Relaxed structures from a DFT study of gaseous ICl2; name: iodine dichloride

They can include metastable forms and fragments. An ion may have rearranged or come apart. Learned potentials proposed many of the starting structures.

The neutral form of ICl2 (2 Cl and 1 I atoms, doublet), relaxed in ωB97X-D3(BJ):
3
pbc="F F F"
I 0.028 0.328 -0.292
Cl -1.516 1.075 1.395
Cl 1.488 -1.403 -1.103

The cation of ICl2 (2 Cl and 1 I atoms, charge +1, singlet), relaxed in ωB97X-D3(BJ):
3
pbc="F F F"
I 0.071 0.721 -0.62
Cl -1.159 0.558 1.25
Cl 1.088 -1.28 -0.63

The anion of ICl2 (2 Cl and 1 I atoms, charge -1, singlet), relaxed in ωB97X-D3(BJ):
3
pbc="F F F"
I 0 0 0
Cl -1.292 2.161 0.363
Cl 1.292 -2.162 -0.363
